Relaxed surfaces of In2Rh2Sn (P3m1)

Miller indices refer to the conventional cell with roughly a = 4.5 Å, c = 5.4 Å. A slab's termination, or an adsorbate's site, needn't be the most stable one. Unless it was free, the lattice is the bulk crystal's, which may come from another functional.

A (0001) slab (4 In, 4 Rh and 2 Sn atoms), relaxed in RPBE with the first 6 atoms held:
10
Lattice="4.5962 0 0 -2.2981 3.9804 0 0 0 23.7503" pbc="T T F"
Sn 0 2.654 5.973
Rh 2.298 1.327 6.968
In 0 0 7.867
Rh 0 2.654 8.703
In 2.298 1.327 9.787
Sn 0 2.654 11.463
Rh 2.298 1.327 12.477
In 0 0 13.46
Rh 0 2.654 14.187
In 2.298 1.327 15.329

A (0001) slab with C added as an adsorbate (1 C, 12 In, 12 Rh and 6 Sn atoms), relaxed in RPBE with the first 18 atoms held:
31
Lattice="0 7.9609 0 -6.8943 3.9804 0 0 0 23.7503" pbc="T T F"
Sn -4.596 2.654 5.973
Sn 0 2.654 5.973
Sn -2.298 6.634 5.973
Rh -2.298 1.327 6.968
Rh -4.596 5.307 6.968
Rh 0 5.307 6.968
In 0 0 7.867
In -2.298 3.98 7.867
In -4.596 7.961 7.867
Rh -4.596 2.654 8.703
Rh 0 2.654 8.703
Rh -2.298 6.634 8.703
In -2.298 1.327 9.787
In -4.596 5.307 9.787
In 0 5.307 9.787
Sn -4.596 2.654 11.463
Sn 0 2.654 11.463
Sn -2.298 6.634 11.463
Rh -2.332 1.423 12.507
Rh -6.828 9.21 12.507
Rh -4.522 5.35 12.628
In -0.115 7.895 13.037
In -2.167 3.98 13.617
In -4.531 8.075 13.617
Rh -2.224 6.677 14.202
Rh -4.677 3.027 14.256
Rh -6.611 6.377 14.256
C -5.313 4.893 14.431
In -2.031 1.268 15.367
In -6.812 9.548 15.367
In -3.868 5.728 16.255

A (0001) slab with C added as an adsorbate (1 C, 12 In, 12 Rh and 6 Sn atoms), relaxed in RPBE with the first 18 atoms held:
31
Lattice="0 7.9609 0 -6.8943 3.9804 0 0 0 23.7503" pbc="T T F"
Sn -4.596 2.654 5.973
Sn 0 2.654 5.973
Sn -2.298 6.634 5.973
Rh -2.298 1.327 6.968
Rh -4.596 5.307 6.968
Rh 0 5.307 6.968
In 0 0 7.867
In -2.298 3.98 7.867
In -4.596 7.961 7.867
Rh -4.596 2.654 8.703
Rh 0 2.654 8.703
Rh -2.298 6.634 8.703
In -2.298 1.327 9.787
In -4.596 5.307 9.787
In 0 5.307 9.787
Sn -4.596 2.654 11.463
Sn 0 2.654 11.463
Sn -2.298 6.634 11.463
Rh -2.282 1.322 12.481
Rh -4.584 5.295 12.481
Rh -0.025 5.322 12.556
In -4.589 7.957 13.341
In -2.262 4.012 13.471
In -0.01 7.914 13.471
Rh -4.55 2.646 14.207
Rh -6.865 6.598 14.207
Rh -2.299 6.635 14.376
In -2.276 1.521 15.341
In -4.753 5.191 15.341
In -6.423 9.016 15.583
C -1.492 6.169 15.863

A (0001) slab with C added as an adsorbate (1 C, 12 In, 12 Rh and 6 Sn atoms), relaxed in RPBE with the first 18 atoms held:
31
Lattice="0 7.9609 0 -6.8943 3.9804 0 0 0 23.7503" pbc="T T F"
In -2.298 1.327 5.893
In -4.596 5.307 5.893
In 0 5.307 5.893
Rh -4.596 2.654 7.053
Rh 0 2.654 7.053
Rh -2.298 6.634 7.053
In 0 0 7.774
In -2.298 3.98 7.774
In -4.596 7.961 7.774
Rh -2.298 1.327 8.721
Rh -4.596 5.307 8.721
Rh 0 5.307 8.721
Sn -4.596 2.654 9.787
Sn 0 2.654 9.787
Sn -2.298 6.634 9.787
In -2.298 1.327 11.463
In -4.596 5.307 11.463
In 0 5.307 11.463
Rh -4.517 2.67 12.502
Rh -2.377 6.65 12.502
Rh 0 2.702 12.612
In 0 7.793 13.105
In -2.341 4.066 13.495
In -4.553 8.047 13.495
Rh -1.972 1.417 14.272
Rh 0 5.34 14.267
Rh -4.923 5.398 14.272
C 0 1.788 14.416
Sn -4.639 2.749 15.308
Sn -2.255 6.729 15.308
Sn 0 3.357 16.1

A (0001) slab with C added as an adsorbate (1 C, 12 In, 12 Rh and 6 Sn atoms), relaxed in RPBE with the first 18 atoms held:
31
Lattice="0 7.9609 0 -6.8943 3.9804 0 0 0 23.7503" pbc="T T F"
Sn -4.596 2.654 5.973
Sn 0 2.654 5.973
Sn -2.298 6.634 5.973
Rh -2.298 1.327 6.968
Rh -4.596 5.307 6.968
Rh 0 5.307 6.968
In 0 0 7.867
In -2.298 3.98 7.867
In -4.596 7.961 7.867
Rh -4.596 2.654 8.703
Rh 0 2.654 8.703
Rh -2.298 6.634 8.703
In -2.298 1.327 9.787
In -4.596 5.307 9.787
In 0 5.307 9.787
Sn -4.596 2.654 11.463
Sn 0 2.654 11.463
Sn -2.298 6.634 11.463
Rh -2.285 1.334 12.523
Rh -4.609 5.315 12.523
Rh 0 5.292 12.523
In 0 0.028 13.411
In -2.274 3.966 13.411
In -4.62 7.947 13.411
Rh -4.596 2.654 14.251
Rh -2.298 6.634 14.251
Rh 0 2.654 14.394
In -4.353 5.167 15.406
In 0 5.588 15.406
In -2.541 9.147 15.406
C 0 2.654 16.128

A (0001) slab (12 In, 12 Rh and 6 Sn atoms), relaxed in RPBE with the first 18 atoms held:
30
Lattice="0 7.9609 0 -6.8943 3.9804 0 0 0 23.7503" pbc="T T F"
Sn -4.596 2.654 5.973
Sn 0 2.654 5.973
Sn -2.298 6.634 5.973
Rh -2.298 1.327 6.968
Rh -4.596 5.307 6.968
Rh 0 5.307 6.968
In 0 0 7.867
In -2.298 3.98 7.867
In -4.596 7.961 7.867
Rh -4.596 2.654 8.703
Rh 0 2.654 8.703
Rh -2.298 6.634 8.703
In -2.298 1.327 9.787
In -4.596 5.307 9.787
In 0 5.307 9.787
Sn -4.596 2.654 11.463
Sn 0 2.654 11.463
Sn -2.298 6.634 11.463
Rh -2.297 1.33 12.479
Rh -4.594 5.309 12.478
Rh -6.891 9.288 12.479
In -6.891 3.982 13.468
In -2.296 3.982 13.474
In -4.593 7.962 13.474
Rh -4.593 2.655 14.191
Rh -6.891 6.636 14.191
Rh -2.294 6.636 14.19
In -2.292 1.327 15.346
In -4.593 5.309 15.344
In -6.891 9.293 15.346

A (0001) slab with CH3 added as an adsorbate (1 C, 3 H, 12 In, 12 Rh and 6 Sn atoms), relaxed in RPBE with the first 18 atoms held:
34
Lattice="0 7.9609 0 -6.8943 3.9804 0 0 0 23.7503" pbc="T T F"
Sn -4.596 2.654 5.973
Sn 0 2.654 5.973
Sn -2.298 6.634 5.973
Rh -2.298 1.327 6.968
Rh -4.596 5.307 6.968
Rh 0 5.307 6.968
In 0 0 7.867
In -2.298 3.98 7.867
In -4.596 7.961 7.867
Rh -4.596 2.654 8.703
Rh 0 2.654 8.703
Rh -2.298 6.634 8.703
In -2.298 1.327 9.787
In -4.596 5.307 9.787
In 0 5.307 9.787
Sn -4.596 2.654 11.463
Sn 0 2.654 11.463
Sn -2.298 6.634 11.463
Rh 0 5.309 12.478
Rh -2.3 9.287 12.478
Rh -4.596 5.307 12.597
In -6.875 3.993 13.494
In -2.318 3.992 13.498
In -4.597 7.938 13.494
Rh -0.034 2.673 14.152
Rh -2.265 6.654 14.154
Rh -4.597 10.576 14.154
In -6.893 9.291 15.325
In -2.301 9.285 15.325
In -4.596 5.307 15.432
C -4.601 5.31 17.642
H -5.502 4.792 17.994
H -3.703 4.791 18.002
H -4.603 6.349 17.994

A (0001) slab with CH3 added as an adsorbate (1 C, 3 H, 12 In, 12 Rh and 6 Sn atoms), relaxed in RPBE with the first 18 atoms held:
34
Lattice="0 7.9609 0 -6.8943 3.9804 0 0 0 23.7503" pbc="T T F"
In -2.298 1.327 5.893
In -4.596 5.307 5.893
In 0 5.307 5.893
Rh -4.596 2.654 7.053
Rh 0 2.654 7.053
Rh -2.298 6.634 7.053
In 0 0 7.774
In -2.298 3.98 7.774
In -4.596 7.961 7.774
Rh -2.298 1.327 8.721
Rh -4.596 5.307 8.721
Rh 0 5.307 8.721
Sn -4.596 2.654 9.787
Sn 0 2.654 9.787
Sn -2.298 6.634 9.787
In -2.298 1.327 11.463
In -4.596 5.307 11.463
In 0 5.307 11.463
Rh -4.598 2.654 12.475
Rh -0.001 2.654 12.533
Rh -2.299 6.632 12.475
In -2.302 3.982 13.391
In -4.593 7.963 13.389
In -0.001 7.957 13.389
Rh -2.295 1.328 14.233
Rh -4.602 5.31 14.235
Rh 0 5.302 14.235
Sn -6.889 6.635 15.334
Sn -2.3 6.634 15.258
Sn -4.599 10.614 15.258
C -0.024 2.642 17.547
H -0.03 1.599 17.884
H -0.931 3.16 17.881
H -6.02 7.141 17.905
